Relaxed structures: R-3m PdCoO2(0001) on Fd-3m Si(111)

13 cells of PdCoO2(0001) on 7 of Si(111), with [7-5-20] along [2-31]; the film is strained by +0.0% and +0.0% in the plane and +0.2% along its normal. The learned potential PET-MAD placed the film on the substrate, for up to three pairs of terminations. DFT then relaxed up to 6 Å on each side of the interface, with the rest of the substrate held and the rest of the film rigid, and the same atoms of each slab alone.

The interface (26 Co, 7 H, 52 O, 26 Pd and 112 Si atoms), relaxed in r2SCAN+rVV10:
223
Lattice="-1.9202 9.9774 0 -7.6806 -6.6516 0 0 0 50.4" pbc="T T F"
H -5.749 -3.32 7.318
H -7.669 0.006 7.318
H -3.829 0.006 7.318
H -9.589 3.332 7.318
H -5.749 3.332 7.318
H -1.909 3.332 7.318
H -3.829 6.657 7.318
Si -5.752 -3.322 8.811
Si -7.672 0.004 8.811
Si -3.832 0.004 8.811
Si -9.592 3.33 8.811
Si -5.752 3.33 8.811
Si -1.911 3.33 8.811
Si -3.832 6.655 8.811
Si -7.673 -2.215 9.567
Si -3.833 -2.215 9.567
Si -5.753 1.111 9.567
Si -1.913 1.111 9.567
Si -7.673 4.437 9.567
Si -3.833 4.437 9.567
Si -1.912 7.763 9.567
Si -7.671 -2.214 11.916
Si -3.831 -2.214 11.916
Si -5.751 1.112 11.916
Si -1.911 1.112 11.916
Si -7.671 4.438 11.916
Si -3.831 4.438 11.916
Si -1.911 7.764 11.916
Si -7.671 -4.431 12.696
Si -5.751 -1.106 12.696
Si -1.911 -1.106 12.696
Si -7.671 2.22 12.696
Si -3.831 2.22 12.696
Si -5.751 5.546 12.696
Si -1.91 5.546 12.696
Si -7.681 -4.434 15.043
Si -5.76 -1.109 15.043
Si -1.92 -1.109 15.043
Si -7.681 2.217 15.043
Si -3.84 2.217 15.043
Si -5.76 5.543 15.043
Si -1.92 5.543 15.043
Si -5.76 -3.326 15.827
Si -7.681 0 15.827
Si -3.84 0 15.827
Si 0 0 15.827
Si -5.76 3.326 15.827
Si -1.92 3.326 15.827
Si -3.84 6.652 15.827
Si -5.76 -3.326 18.178
Si -7.681 0 18.178
Si -3.84 0 18.178
Si 0 0 18.178
Si -5.76 3.326 18.178
Si -1.92 3.326 18.178
Si -3.84 6.652 18.178
Si -7.681 -2.217 18.962
Si -3.84 -2.217 18.962
Si -5.76 1.109 18.962
Si -1.92 1.109 18.962
Si -7.681 4.434 18.962
Si -3.84 4.434 18.962
Si -1.92 7.76 18.962
Si -7.681 -2.217 21.314
Si -3.84 -2.217 21.314
Si -5.76 1.109 21.314
Si -1.92 1.109 21.314
Si -7.681 4.434 21.314
Si -3.84 4.434 21.314
Si -1.92 7.76 21.314
Si -7.681 -4.434 22.098
Si -5.76 -1.109 22.098
Si -1.92 -1.109 22.098
Si -7.681 2.217 22.098
Si -3.84 2.217 22.098
Si -5.76 5.543 22.098
Si -1.92 5.543 22.098
Si -7.681 -4.434 24.45
Si -5.76 -1.109 24.45
Si -1.92 -1.109 24.45
Si -7.681 2.217 24.45
Si -3.84 2.217 24.45
Si -5.76 5.543 24.45
Si -1.92 5.543 24.45
Si -5.76 -3.326 25.233
Si -7.681 0 25.233
Si -3.84 0 25.233
Si 0 0 25.233
Si -5.76 3.326 25.233
Si -1.92 3.326 25.233
Si -3.84 6.652 25.233
Si -5.767 -3.328 27.521
Si -7.672 0.028 27.583
Si -0.035 0.002 27.591
Si -3.826 0.069 27.639
Si -5.721 3.284 27.644
Si -3.824 6.63 27.58
Si -1.988 3.306 27.652
Si -7.7 -2.22 28.191
Si -3.84 -2.196 28.16
Si -7.673 4.424 28.206
Si -1.921 7.762 28.37
Si -5.787 1.064 28.537
Si -3.873 4.482 28.539
Si -1.874 1.106 28.566
Si -3.853 -2.268 30.457
Si -7.623 -2.187 30.495
Si -7.718 4.462 30.516
Si -1.927 7.764 30.756
Si -5.827 1.102 31.002
Si -3.812 4.519 31.004
Si -1.877 1.05 31.055
Si -3.838 2.235 31.156
Si -2.001 -1.316 31.388
Si -7.801 2.353 31.389
Si -1.729 5.574 31.363
Si -5.986 5.651 31.448
Si -7.487 -4.264 31.455
Si -5.7 -1.342 31.453
Pd -5.847 -4.942 33.095
Pd -4.269 -2.563 33.091
Pd -7.113 -2.389 33.098
Pd -8.299 0.201 33.073
Pd -9.428 2.733 33.097
Pd -3.37 7.141 33.113
Pd -5.485 0.064 33.218
Pd -1.104 1.916 33.239
Pd -4.886 4.782 33.222
Pd -2.682 -0.231 33.25
Pd -6.561 2.514 33.269
Pd -2.226 4.494 33.275
Pd -3.831 2.256 33.378
O -5.886 -4.925 35.295
O -4.263 -2.598 35.297
O -7.091 -2.358 35.295
O -5.447 -0.044 35.327
O -8.256 0.202 35.304
O -1.029 1.994 35.339
O -9.439 2.764 35.31
O -5 4.8 35.333
O -3.383 7.107 35.314
O -2.657 -0.301 35.357
O -3.826 2.252 35.443
O -6.619 2.514 35.366
O -2.201 4.536 35.372
Co -7.362 -5.601 36.275
Co -5.746 -3.292 36.254
Co -4.122 -0.998 36.291
Co -6.936 -0.74 36.27
Co -2.493 1.31 36.336
Co -5.307 1.564 36.335
Co -8.117 1.818 36.28
Co -0.865 3.618 36.298
Co -3.679 3.875 36.339
Co -6.491 4.13 36.294
Co -2.052 6.182 36.283
Co -4.861 6.438 36.275
Co -3.228 8.727 36.28
O -7.208 -3.978 37.241
O -2.791 -1.931 37.247
O -5.606 -1.683 37.239
O -8.4 -1.412 37.248
O -7.965 3.442 37.247
O -6.343 5.759 37.24
O -1.906 7.794 37.242
O -1.146 0.364 37.253
O -3.976 0.612 37.274
O -6.799 0.87 37.252
O -2.334 2.938 37.278
O -5.171 3.197 37.276
O -3.533 5.514 37.256
Pd -7.223 -3.974 39.247
Pd -2.791 -1.927 39.247
Pd -5.598 -1.671 39.247
Pd -8.404 -1.415 39.247
Pd -1.167 0.375 39.247
Pd -3.973 0.631 39.247
Pd -6.779 0.887 39.247
Pd -2.348 2.934 39.247
Pd -5.155 3.19 39.247
Pd -7.961 3.445 39.247
Pd -3.53 5.492 39.247
Pd -6.336 5.748 39.247
Pd -1.905 7.794 39.247
O -7.223 -3.97 41.21
O -2.792 -1.923 41.21
O -5.598 -1.667 41.21
O -8.405 -1.411 41.21
O -1.167 0.379 41.21
O -3.973 0.635 41.21
O -6.78 0.891 41.21
O -2.349 2.938 41.21
O -5.155 3.193 41.21
O -7.961 3.449 41.21
O -3.53 5.496 41.21
O -6.337 5.752 41.21
O -1.906 7.798 41.21
Co -5.894 -4.907 42.196
Co -4.27 -2.604 42.196
Co -7.076 -2.348 42.196
Co -2.645 -0.302 42.196
Co -5.451 -0.046 42.196
Co -8.258 0.21 42.196
Co -1.02 2.001 42.196
Co -3.827 2.257 42.196
Co -6.633 2.512 42.196
Co -9.439 2.768 42.196
Co -2.202 4.559 42.196
Co -5.008 4.815 42.196
Co -3.383 7.117 42.196
O -7.371 -5.589 43.06
O -5.746 -3.286 43.06
O -4.121 -0.984 43.06
O -6.928 -0.728 43.06
O -2.497 1.319 43.06
O -5.303 1.575 43.06
O -8.109 1.831 43.06
O -0.872 3.621 43.06
O -3.678 3.877 43.06
O -6.485 4.133 43.06
O -2.054 6.18 43.06
O -4.86 6.435 43.06
O -3.235 8.738 43.06

The strained slab of R-3m PdCoO2(0001) alone (26 Co, 52 O and 26 Pd atoms), relaxed in r2SCAN+rVV10:
104
Lattice="-1.9202 9.9774 0 -7.6806 -6.6516 0 0 0 23.04" pbc="T T F"
Pd -5.9 -4.908 6.628
Pd -4.276 -2.605 6.628
Pd -7.082 -2.349 6.628
Pd -2.651 -0.303 6.628
Pd -5.457 -0.047 6.628
Pd -8.263 0.209 6.628
Pd -1.026 2 6.628
Pd -3.832 2.256 6.628
Pd -6.639 2.511 6.628
Pd -9.445 2.767 6.628
Pd -2.208 4.558 6.628
Pd -5.014 4.814 6.628
Pd -3.389 7.116 6.628
O -5.893 -4.912 8.673
O -4.268 -2.611 8.673
O -7.074 -2.355 8.673
O -2.643 -0.308 8.673
O -5.449 -0.052 8.673
O -8.256 0.204 8.673
O -1.018 1.994 8.673
O -3.825 2.25 8.673
O -6.631 2.506 8.673
O -9.438 2.762 8.673
O -2.2 4.553 8.673
O -5.006 4.809 8.673
O -3.381 7.111 8.673
Co -7.37 -5.595 9.63
Co -5.745 -3.293 9.63
Co -4.12 -0.991 9.629
Co -6.927 -0.735 9.63
Co -2.496 1.312 9.63
Co -5.302 1.568 9.63
Co -8.108 1.824 9.63
Co -0.871 3.614 9.629
Co -3.677 3.87 9.63
Co -6.484 4.126 9.629
Co -2.052 6.173 9.63
Co -4.859 6.429 9.63
Co -3.234 8.731 9.63
O -7.222 -3.975 10.592
O -2.791 -1.928 10.592
O -5.597 -1.672 10.592
O -8.403 -1.417 10.592
O -1.166 0.374 10.592
O -3.972 0.629 10.592
O -6.778 0.885 10.592
O -2.347 2.932 10.592
O -5.154 3.188 10.592
O -7.96 3.444 10.592
O -3.529 5.49 10.592
O -6.335 5.746 10.592
O -1.904 7.793 10.592
Pd -7.223 -3.974 12.591
Pd -2.792 -1.927 12.591
Pd -5.599 -1.671 12.591
Pd -8.405 -1.416 12.591
Pd -1.167 0.375 12.591
Pd -3.974 0.631 12.591
Pd -6.78 0.887 12.591
Pd -2.349 2.933 12.591
Pd -5.155 3.189 12.591
Pd -7.962 3.445 12.591
Pd -3.531 5.492 12.591
Pd -6.337 5.748 12.591
Pd -1.906 7.794 12.591
O -7.224 -3.97 14.554
O -2.793 -1.923 14.554
O -5.599 -1.667 14.554
O -8.405 -1.412 14.554
O -1.168 0.379 14.554
O -3.974 0.635 14.554
O -6.781 0.891 14.554
O -2.349 2.937 14.554
O -5.156 3.193 14.554
O -7.962 3.449 14.554
O -3.531 5.496 14.554
O -6.338 5.752 14.554
O -1.906 7.798 14.554
Co -5.895 -4.907 15.54
Co -4.271 -2.604 15.54
Co -7.077 -2.349 15.54
Co -2.646 -0.302 15.54
Co -5.452 -0.046 15.54
Co -8.258 0.21 15.54
Co -1.021 2 15.54
Co -3.827 2.256 15.54
Co -6.634 2.512 15.54
Co -9.44 2.768 15.54
Co -2.203 4.559 15.54
Co -5.009 4.815 15.54
Co -3.384 7.117 15.54
O -7.372 -5.589 16.404
O -5.747 -3.286 16.404
O -4.122 -0.984 16.404
O -6.928 -0.728 16.404
O -2.497 1.319 16.404
O -5.304 1.575 16.404
O -8.11 1.83 16.404
O -0.873 3.621 16.404
O -3.679 3.877 16.404
O -6.485 4.133 16.404
O -2.054 6.179 16.404
O -4.861 6.435 16.404
O -3.236 8.738 16.404

The interface (26 Co, 7 H, 52 O, 26 Pd and 112 Si atoms), relaxed in r2SCAN+rVV10:
223
Lattice="-1.9202 9.9774 0 -7.6806 -6.6516 0 0 0 50.4" pbc="T T F"
H -5.749 -3.32 7.304
H -7.669 0.006 7.304
H -3.829 0.006 7.304
H -9.589 3.332 7.304
H -5.749 3.332 7.304
H -1.909 3.332 7.304
H -3.829 6.657 7.304
Si -5.752 -3.322 8.798
Si -7.672 0.004 8.798
Si -3.832 0.004 8.798
Si -9.592 3.33 8.798
Si -5.752 3.33 8.798
Si -1.911 3.33 8.798
Si -3.832 6.655 8.798
Si -7.673 -2.215 9.554
Si -3.833 -2.215 9.554
Si -5.753 1.111 9.554
Si -1.913 1.111 9.554
Si -7.673 4.437 9.554
Si -3.833 4.437 9.554
Si -1.912 7.763 9.554
Si -7.671 -2.214 11.903
Si -3.831 -2.214 11.903
Si -5.751 1.112 11.903
Si -1.911 1.112 11.903
Si -7.671 4.438 11.903
Si -3.831 4.438 11.903
Si -1.911 7.764 11.903
Si -7.671 -4.431 12.683
Si -5.751 -1.106 12.683
Si -1.911 -1.106 12.683
Si -7.671 2.22 12.683
Si -3.831 2.22 12.683
Si -5.751 5.546 12.683
Si -1.91 5.546 12.683
Si -7.681 -4.434 15.029
Si -5.76 -1.109 15.029
Si -1.92 -1.109 15.029
Si -7.681 2.217 15.029
Si -3.84 2.217 15.029
Si -5.76 5.543 15.029
Si -1.92 5.543 15.029
Si -5.76 -3.326 15.813
Si -7.681 0 15.813
Si -3.84 0 15.813
Si 0 0 15.813
Si -5.76 3.326 15.813
Si -1.92 3.326 15.813
Si -3.84 6.652 15.813
Si -5.76 -3.326 18.165
Si -7.681 0 18.165
Si -3.84 0 18.165
Si 0 0 18.165
Si -5.76 3.326 18.165
Si -1.92 3.326 18.165
Si -3.84 6.652 18.165
Si -7.681 -2.217 18.949
Si -3.84 -2.217 18.949
Si -5.76 1.109 18.949
Si -1.92 1.109 18.949
Si -7.681 4.434 18.949
Si -3.84 4.434 18.949
Si -1.92 7.76 18.949
Si -7.681 -2.217 21.301
Si -3.84 -2.217 21.301
Si -5.76 1.109 21.301
Si -1.92 1.109 21.301
Si -7.681 4.434 21.301
Si -3.84 4.434 21.301
Si -1.92 7.76 21.301
Si -7.681 -4.434 22.084
Si -5.76 -1.109 22.084
Si -1.92 -1.109 22.084
Si -7.681 2.217 22.084
Si -3.84 2.217 22.084
Si -5.76 5.543 22.084
Si -1.92 5.543 22.084
Si -7.681 -4.434 24.436
Si -5.76 -1.109 24.436
Si -1.92 -1.109 24.436
Si -7.681 2.217 24.436
Si -3.84 2.217 24.436
Si -5.76 5.543 24.436
Si -1.92 5.543 24.436
Si -5.76 -3.326 25.22
Si -7.681 0 25.22
Si -3.84 0 25.22
Si 0 0 25.22
Si -5.76 3.326 25.22
Si -1.92 3.326 25.22
Si -3.84 6.652 25.22
Si -5.798 -3.294 27.549
Si -5.773 3.277 27.549
Si -3.796 6.664 27.549
Si -7.682 -0.002 27.595
Si -3.834 0.039 27.586
Si -0.04 -0.015 27.587
Si -1.891 3.296 27.586
Si -3.829 -2.218 28.219
Si -7.689 4.444 28.218
Si -3.848 4.421 28.217
Si -7.698 -2.202 28.448
Si -5.77 1.085 28.447
Si -1.899 7.763 28.448
Si -1.921 1.106 28.493
Si -3.794 -2.244 30.519
Si -3.887 4.4 30.517
Si -7.687 4.484 30.518
Si -7.724 -2.173 30.86
Si -5.785 1.045 30.858
Si -1.923 1.105 30.931
Si -1.861 7.768 30.86
Si -5.763 5.54 31.293
Si -7.567 -4.401 31.53
Si -5.635 -1.249 31.505
Si -1.949 -1.23 31.532
Si -3.934 2.296 31.53
Si -7.629 2.392 31.505
Si -2.106 5.497 31.504
O -5.764 5.538 33.015
O -6.834 -4.251 33.12
O -5.157 -1.744 33.122
O -4.432 2.854 33.12
O -7.441 3.053 33.121
O -2.774 5.329 33.12
O -4.106 8.035 33.121
O -0.614 0.14 33.325
O -3.413 0.45 33.325
O -1.745 2.719 33.323
O -7.837 -1.608 33.379
O -6.219 0.665 33.381
O -8.997 0.93 33.381
Co -5.204 -3.505 34.11
Co -5.893 3.894 34.109
Co -4.276 6.249 34.11
Co -6.826 -5.849 34.216
Co -3.574 -1.152 34.217
Co -3.052 3.66 34.215
Co -7.997 -3.245 34.29
Co -6.385 -0.931 34.325
Co -1.924 1.104 34.28
Co -4.722 1.345 34.292
Co -7.533 1.584 34.326
Co -1.456 5.984 34.325
Co -2.654 8.538 34.292
O -3.724 -2.856 35.061
O -4.453 4.641 35.059
O -7.197 4.852 35.06
O -6.459 -2.618 35.184
O -2.118 -0.532 35.213
O -4.871 -0.266 35.236
O -0.409 1.755 35.212
O -3.244 2.091 35.212
O -6.035 2.365 35.185
O -8.866 2.563 35.235
O -1.637 4.34 35.233
O -2.881 6.891 35.184
O -7.686 -0.005 35.295
Pd -3.715 -2.835 37.142
Pd -4.447 4.622 37.141
Pd -7.225 4.856 37.142
Pd -6.484 -2.591 37.187
Pd -2.102 -0.522 37.197
Pd -4.875 -0.258 37.208
Pd -7.69 -0.003 37.235
Pd -0.431 1.767 37.197
Pd -3.248 2.071 37.197
Pd -6.051 2.337 37.187
Pd -8.875 2.561 37.208
Pd -1.635 4.338 37.207
Pd -2.854 6.897 37.187
O -3.705 -2.817 39.182
O -6.511 -2.561 39.182
O -2.08 -0.514 39.182
O -4.886 -0.258 39.182
O -7.693 -0.003 39.182
O -0.455 1.788 39.182
O -3.261 2.044 39.182
O -6.068 2.3 39.182
O -8.874 2.556 39.182
O -1.637 4.346 39.182
O -4.443 4.602 39.182
O -7.25 4.858 39.182
O -2.818 6.905 39.182
Co -6.659 -4.182 40.137
Co -5.034 -1.88 40.137
Co -7.841 -1.624 40.137
Co -0.603 0.167 40.137
Co -3.409 0.423 40.137
Co -6.216 0.679 40.137
Co -9.022 0.935 40.137
Co -1.785 2.725 40.137
Co -4.591 2.981 40.137
Co -7.397 3.237 40.137
Co -2.966 5.284 40.137
Co -5.773 5.54 40.137
Co -4.148 7.842 40.137
O -6.806 -5.801 41.075
O -5.182 -3.499 41.075
O -7.988 -3.243 41.075
O -3.557 -1.196 41.075
O -6.363 -0.941 41.075
O -1.932 1.106 41.075
O -4.739 1.362 41.075
O -7.545 1.618 41.075
O -3.114 3.664 41.075
O -5.92 3.92 41.075
O -1.489 5.967 41.075
O -4.295 6.223 41.075
O -2.671 8.525 41.075
Pd -6.81 -5.785 43.14
Pd -5.186 -3.483 43.14
Pd -7.992 -3.227 43.14
Pd -3.561 -1.181 43.14
Pd -6.367 -0.925 43.14
Pd -1.936 1.122 43.14
Pd -4.742 1.378 43.14
Pd -7.549 1.634 43.14
Pd -3.118 3.68 43.14
Pd -5.924 3.936 43.14
Pd -1.493 5.983 43.14
Pd -4.299 6.239 43.14
Pd -2.675 8.541 43.14

The strained slab of R-3m PdCoO2(0001) alone (26 Co, 52 O and 26 Pd atoms), relaxed in r2SCAN+rVV10:
104
Lattice="-1.9202 9.9774 0 -7.6806 -6.6516 0 0 0 23.04" pbc="T T F"
O -6.65 -4.182 6.607
O -5.026 -1.88 6.607
O -7.832 -1.624 6.607
O -0.594 0.166 6.607
O -3.401 0.422 6.607
O -6.207 0.678 6.607
O -9.014 0.934 6.607
O -1.776 2.725 6.607
O -4.582 2.981 6.607
O -7.389 3.236 6.607
O -2.958 5.283 6.607
O -5.764 5.539 6.607
O -4.139 7.842 6.607
Co -6.798 -5.803 7.487
Co -5.173 -3.501 7.486
Co -7.98 -3.245 7.487
Co -3.548 -1.198 7.486
Co -6.355 -0.942 7.487
Co -1.923 1.104 7.486
Co -4.73 1.36 7.487
Co -7.536 1.616 7.486
Co -3.105 3.662 7.487
Co -5.912 3.918 7.486
Co -1.48 5.965 7.486
Co -4.287 6.221 7.486
Co -2.662 8.523 7.487
O -3.696 -2.819 8.472
O -6.502 -2.563 8.471
O -2.072 -0.516 8.471
O -4.877 -0.26 8.471
O -7.684 -0.005 8.472
O -0.447 1.786 8.472
O -3.253 2.042 8.471
O -6.06 2.298 8.471
O -8.865 2.554 8.471
O -1.628 4.345 8.471
O -4.435 4.601 8.471
O -7.241 4.856 8.471
O -2.81 6.903 8.471
Pd -3.697 -2.821 10.448
Pd -6.504 -2.565 10.448
Pd -2.072 -0.518 10.448
Pd -4.879 -0.262 10.448
Pd -7.685 -0.006 10.448
Pd -0.448 1.784 10.448
Pd -3.254 2.04 10.448
Pd -6.06 2.296 10.448
Pd -8.867 2.552 10.448
Pd -1.629 4.343 10.448
Pd -4.436 4.598 10.448
Pd -7.242 4.854 10.448
Pd -2.811 6.901 10.448
O -3.697 -2.823 12.448
O -6.504 -2.567 12.448
O -2.073 -0.521 12.448
O -4.879 -0.265 12.448
O -7.686 -0.009 12.448
O -0.448 1.782 12.448
O -3.254 2.038 12.448
O -6.061 2.293 12.448
O -8.867 2.549 12.448
O -1.63 4.34 12.448
O -4.436 4.596 12.448
O -7.242 4.852 12.448
O -2.811 6.898 12.448
Co -6.652 -4.188 13.403
Co -5.027 -1.886 13.403
Co -7.834 -1.63 13.403
Co -0.596 0.161 13.403
Co -3.402 0.417 13.403
Co -6.209 0.672 13.403
Co -9.015 0.928 13.403
Co -1.778 2.719 13.403
Co -4.584 2.975 13.403
Co -7.39 3.231 13.403
Co -2.959 5.277 13.403
Co -5.766 5.533 13.403
Co -4.141 7.836 13.403
O -6.799 -5.808 14.341
O -5.175 -3.505 14.341
O -7.981 -3.249 14.341
O -3.55 -1.203 14.341
O -6.356 -0.947 14.341
O -1.925 1.1 14.341
O -4.731 1.356 14.341
O -7.538 1.611 14.341
O -3.107 3.658 14.341
O -5.913 3.914 14.341
O -1.482 5.961 14.341
O -4.288 6.216 14.341
O -2.664 8.519 14.341
Pd -6.803 -5.792 16.406
Pd -5.179 -3.489 16.406
Pd -7.985 -3.233 16.406
Pd -3.554 -1.187 16.406
Pd -6.36 -0.931 16.406
Pd -1.929 1.116 16.406
Pd -4.735 1.371 16.406
Pd -7.542 1.627 16.406
Pd -3.111 3.674 16.406
Pd -5.917 3.93 16.406
Pd -1.486 5.976 16.406
Pd -4.292 6.232 16.406
Pd -2.668 8.535 16.406
